Relaxed structures: Fm-3m CsH(110) on C2/m Ga2O3(100)

3 cells of CsH(110) on 5 of Ga2O3(100), with [001] along [011]; the film is strained by +4.6% and −0.3% in the plane and −0.4% along its normal. The learned potential PET-MAD placed the film on the substrate, for up to three pairs of terminations. DFT then relaxed up to 6 Å on each side of the interface, with the rest of the substrate held and the rest of the film rigid, and the same atoms of each slab alone.

The interface (27 Cs, 80 Ga, 27 H and 120 O atoms), relaxed in r2SCAN+rVV10:
254
Lattice="3.0397 5.807 0 -12.1587 5.807 0 0 0 56" pbc="T T F"
O -1.522 1.219 7.108
O -7.599 4.522 7.126
O -4.56 4.522 7.126
O -1.52 4.522 7.126
O 1.52 4.522 7.126
O -10.641 7.026 7.108
O -7.601 7.026 7.108
O -4.562 7.026 7.108
O -1.522 7.026 7.108
O -7.599 10.329 7.126
Ga -9.121 5.777 7.385
Ga -6.081 5.777 7.385
Ga -3.042 5.777 7.385
Ga -0.002 5.777 7.385
Ga -9.121 11.584 7.385
Ga -4.56 2.866 7.986
Ga -1.52 2.866 7.986
Ga -10.639 8.673 7.986
Ga -7.6 8.673 7.986
Ga -4.56 8.673 7.986
O -3.04 2.854 9.047
O -0.001 2.854 9.047
O -9.12 8.661 9.047
O -6.08 8.661 9.047
O -3.04 8.661 9.047
O -9.119 5.8 9.275
O -6.079 5.8 9.275
O -3.04 5.8 9.275
O 0 5.8 9.275
O -9.119 11.607 9.275
Ga -10.639 5.769 10.29
Ga -7.599 5.769 10.29
Ga -4.559 5.769 10.29
Ga -1.52 5.769 10.29
Ga 1.52 5.769 10.29
Ga -6.081 2.958 10.996
Ga -3.042 2.958 10.996
Ga -0.002 2.958 10.996
Ga -9.121 8.765 10.996
Ga -6.081 8.765 10.996
O -7.601 4.153 11.131
O -4.561 4.153 11.131
O -1.522 4.153 11.131
O 1.518 4.153 11.131
O -7.601 9.96 11.131
O -1.521 1.573 11.2
O -10.64 7.38 11.2
O -7.6 7.38 11.2
O -4.56 7.38 11.2
O -1.521 7.38 11.2
O -3.04 2.749 13.019
O 0 2.749 13.019
O -9.119 8.556 13.019
O -6.079 8.556 13.019
O -3.04 8.556 13.019
O 0 0.141 13.108
O -9.119 5.948 13.108
O -6.079 5.948 13.108
O -3.04 5.948 13.108
O 0 5.948 13.108
Ga -1.52 1.353 13.188
Ga -10.639 7.16 13.188
Ga -7.599 7.16 13.188
Ga -4.559 7.16 13.188
Ga -1.52 7.16 13.188
Ga -6.079 4.341 13.995
Ga -3.04 4.341 13.995
Ga 0 4.341 13.995
Ga -9.119 10.148 13.995
Ga -6.079 10.148 13.995
O -7.599 4.299 15.034
O -4.559 4.299 15.034
O -1.52 4.299 15.034
O 1.52 4.299 15.034
O -7.599 10.106 15.034
O -1.52 1.485 15.118
O -10.639 7.292 15.118
O -7.599 7.292 15.118
O -4.559 7.292 15.118
O -1.52 7.292 15.118
Ga 0 1.442 16.157
Ga -9.119 7.249 16.157
Ga -6.079 7.249 16.157
Ga -3.04 7.249 16.157
Ga 0 7.249 16.157
Ga -7.599 4.431 16.964
Ga -4.559 4.431 16.964
Ga -1.52 4.431 16.964
Ga 1.52 4.431 16.964
O -9.119 5.643 17.044
O -6.079 5.643 17.044
O -3.04 5.643 17.044
O 0 5.643 17.044
Ga -7.599 10.237 16.964
O -9.119 11.45 17.044
O -6.079 3.035 17.132
O -3.04 3.035 17.132
O 0 3.035 17.132
O -9.119 8.842 17.132
O -6.079 8.842 17.132
O -1.52 1.599 19.049
O -7.599 4.206 18.961
O -4.559 4.206 18.961
O -1.52 4.206 18.961
O 1.52 4.206 18.961
O -10.639 7.405 19.049
O -7.599 7.406 19.049
O -4.559 7.405 19.049
O -1.52 7.405 19.049
O -7.599 10.013 18.961
Ga -3.04 2.811 19.129
Ga 0 2.811 19.129
Ga -9.119 8.618 19.129
Ga -6.079 8.618 19.129
Ga -3.04 8.618 19.129
Ga -10.639 5.799 19.937
Ga -7.599 5.799 19.937
Ga -4.559 5.799 19.937
Ga -1.52 5.799 19.937
Ga 1.52 5.799 19.937
O -9.119 5.756 20.975
O -6.079 5.756 20.975
O -3.04 5.756 20.975
O 0 5.756 20.975
O -9.119 11.563 20.975
O -6.079 2.942 21.059
O -3.04 2.942 21.059
O 0 2.942 21.059
O -9.119 8.749 21.059
O -6.079 8.749 21.059
Ga -4.559 2.9 22.098
Ga -1.52 2.9 22.098
Ga -10.639 8.707 22.098
Ga -7.599 8.707 22.098
Ga -4.559 8.707 22.098
Ga 0 0.081 22.906
Ga -9.119 5.888 22.906
Ga -6.079 5.888 22.906
Ga -3.04 5.888 22.906
Ga 0 5.888 22.906
O -1.52 1.293 22.986
O -10.639 7.1 22.986
O -7.599 7.1 22.986
O -4.559 7.1 22.986
O -1.52 7.1 22.986
O -7.599 4.492 23.074
O -4.559 4.492 23.074
O -1.52 4.492 23.074
O 1.52 4.492 23.074
O -7.599 10.299 23.074
O -6.081 5.642 24.872
O -9.124 5.656 24.873
O -3.029 5.659 24.903
O 0.004 5.69 24.938
O -9.121 8.9 24.921
O -6.082 8.892 24.916
O -9.128 11.489 24.902
O -6.072 3.049 24.979
O -3.039 3.032 25.045
O -0.008 3.069 25
Ga -4.55 4.241 25.07
Ga -7.593 4.257 25.061
Ga -1.526 4.264 25.077
Ga 1.512 4.292 25.072
Ga -7.604 10.096 25.07
Ga -9.139 7.283 25.737
Ga -6.064 7.272 25.728
Ga -0.061 1.462 25.884
Ga -2.979 7.253 25.874
Ga -0.002 7.253 26.013
O -7.597 7.246 26.737
O -10.624 7.22 26.797
O -4.576 7.261 26.788
O -1.502 1.419 27.017
O -7.632 4.396 26.995
O -4.597 4.404 26.993
O -1.524 4.387 27.001
O 1.576 4.364 27
O -1.547 7.248 27.014
O -7.583 10.16 27.011
Ga -6.113 4.359 28.029
Ga -3.057 4.364 28.017
Ga 0.026 4.356 27.99
Ga -9.124 4.365 28.082
Ga -9.091 10.178 28.082
Ga -7.592 7.25 28.586
Ga -10.621 7.249 28.666
Ga -4.573 7.287 28.654
O 0.121 2.746 28.939
O -3.053 2.811 28.999
O -0.004 5.907 28.982
O -9.077 6.01 28.969
O -6.108 6 28.975
O -3.179 5.965 28.988
O -9.082 8.516 28.969
O -6.115 8.518 28.966
O -3.168 8.597 29.005
Ga -1.528 1.442 29.06
O -12.025 5.943 29.05
Ga -1.53 7.245 29.063
H -1.508 1.475 30.703
H -1.614 7.243 30.709
Cs -4.521 4.524 31.296
Cs -0.356 4.162 31.429
Cs -8.038 7.626 31.821
H -9.272 5.218 32.635
Cs -8.929 11.46 32.602
H -10.508 8.527 33.158
H -6.029 6.053 33.428
Cs -4.678 8.9 33.45
H -2.356 4.295 33.564
Cs -0.611 7.287 33.608
H 1.389 6.147 35.423
Cs -8.507 6.672 35.468
Cs -0.089 3.204 35.614
H -2.612 8.101 35.597
H -6.832 9.47 35.618
Cs -4.243 5.236 35.733
H -2.256 3.99 37.782
H -6.309 5.926 37.782
Cs -0.736 6.893 37.782
H -10.362 7.861 37.782
Cs -4.789 8.829 37.782
Cs -8.842 10.765 37.782
Cs -0.229 3.022 40.006
Cs -4.282 4.958 40.006
H 1.29 5.926 40.006
Cs -8.335 6.893 40.006
H -2.762 7.861 40.006
H -6.815 9.797 40.006
H -2.256 3.99 42.229
H -6.309 5.926 42.229
Cs -0.736 6.893 42.229
H -10.362 7.861 42.229
Cs -4.789 8.829 42.229
Cs -8.842 10.765 42.229
Cs -0.229 3.022 44.453
Cs -4.282 4.958 44.453
H 1.29 5.926 44.453
Cs -8.335 6.893 44.453
H -2.762 7.861 44.453
H -6.815 9.797 44.453
Cs -0.729 6.901 46.693
Cs -4.782 8.837 46.693
Cs -8.834 10.772 46.693
H -2.259 3.988 46.824
H -6.312 5.923 46.824
H -10.365 7.859 46.824
H 1.284 5.917 48.721
H -2.769 7.852 48.721
H -6.822 9.788 48.721
Cs -0.232 3.021 48.899
Cs -4.285 4.957 48.899
Cs -8.338 6.893 48.899

The strained slab of Fm-3m CsH(110) alone (27 Cs and 27 H atoms), relaxed in r2SCAN+rVV10:
54
Lattice="3.0397 5.807 0 -12.1587 5.807 0 0 0 32" pbc="T T F"
Cs -0.194 3.196 7.176
Cs -8.161 7.099 7.209
Cs -4.439 4.545 7.281
H 1.336 6.156 7.27
H -6.608 10.1 7.315
H -3.004 7.303 7.4
H -10.271 8.053 9.184
H -2.271 3.855 9.28
H -6.327 5.859 9.26
Cs -8.765 10.953 9.291
Cs -0.754 6.771 9.386
Cs -4.808 8.775 9.369
Cs -4.227 5.034 11.549
Cs -8.328 6.914 11.547
Cs -0.202 3.025 11.569
H 1.316 5.92 11.614
H -2.705 7.95 11.605
H -6.819 9.81 11.594
H -2.225 4.036 13.768
H -6.278 5.972 13.768
Cs -0.705 6.94 13.768
H -10.331 7.908 13.768
Cs -4.758 8.875 13.768
Cs -8.811 10.811 13.768
Cs -0.199 3.068 15.992
Cs -4.252 5.004 15.992
H 1.321 5.972 15.992
Cs -8.304 6.94 15.992
H -2.732 7.908 15.992
H -6.785 9.843 15.992
H -2.225 4.036 18.216
H -6.278 5.972 18.216
Cs -0.705 6.94 18.216
H -10.331 7.908 18.216
Cs -4.758 8.875 18.216
Cs -8.811 10.811 18.216
Cs -0.199 3.068 20.44
Cs -4.252 5.004 20.44
H 1.321 5.972 20.44
Cs -8.304 6.94 20.44
H -2.732 7.908 20.44
H -6.785 9.843 20.44
Cs -0.698 6.947 22.68
Cs -4.751 8.883 22.68
Cs -8.804 10.819 22.68
H -2.228 4.034 22.811
H -6.281 5.97 22.811
H -10.334 7.905 22.811
H 1.315 5.963 24.708
H -2.738 7.899 24.708
H -6.791 9.834 24.708
Cs -0.201 3.068 24.886
Cs -4.254 5.003 24.886
Cs -8.307 6.939 24.886
